Relaxed crystal structures

Gd2Be2O5 (C2/c), relaxed in PBE:
{"group": "C2/c", "cell": {"a": 7.56, "b": 7.146, "c": 7.165, "beta": 91.46}, "sites": [["Gd", "8f", 0.2632, 0.9558, 0.1846], ["Be", "8f", 0.0296, 0.2226, 0.0277], ["O", "4a", 0, 0, 0], ["O", "4c", 0.25, 0.25, 0], ["O", "4e", 0, 0.2672, 0.25], ["O", "8f", 0.8871, 0.3453, 0.9079]]}

GdCoO3 (Pnma), relaxed in PBE:
{"group": "Pbnm", "cell": {"a": 5.227, "b": 5.496, "c": 7.477}, "sites": [["Gd", "4c", 0.9826, 0.0674, 0.25], ["Co", "4b", 0.5, 0, 0], ["O", "4c", 0.0933, 0.4762, 0.25], ["O", "8d", 0.6963, 0.2986, 0.0472]]}

GdNiO3 (Pnma), relaxed in PBE:
{"group": "Pnma", "cell": {"a": 5.566, "b": 7.519, "c": 5.273}, "sites": [["Gd", "4c", 0.0691, 0.25, 0.4824], ["Ni", "4a", 0, 0, 0], ["O", "4c", 0.4747, 0.25, 0.5943], ["O", "8d", 0.1998, 0.5481, 0.6985]]}

GdBO3 (P212121), relaxed in PBE:
{"group": "P2_12_12_1", "cell": {"a": 4.143, "b": 4.762, "c": 10.953}, "sites": [["Gd", "4a", 0.2623, 0.3248, 0.3643], ["B", "4a", 0.6757, 0.1943, 0.9299], ["O", "4a", 0.8193, 0.2921, 0.0492], ["O", "4a", 0.7487, -0.1068, 0.9132], ["O", "4a", 0.7523, 0.3698, 0.8239]]}

Gd2CoAlO6 (P21/c), relaxed in PBE:
{"group": "P2_1/n", "cell": {"a": 5.275, "b": 5.401, "c": 7.496, "beta": 89.76}, "sites": [["Gd", "4e", 0.9879, 0.0528, 0.2497], ["Al", "2b", 0.5, 0, 0], ["Co", "2c", 0, 0.5, 0], ["O", "4e", 0.0829, 0.4812, 0.252], ["O", "4e", 0.7052, 0.2897, 0.044], ["O", "4e", 0.7085, 0.2937, 0.4566]]}
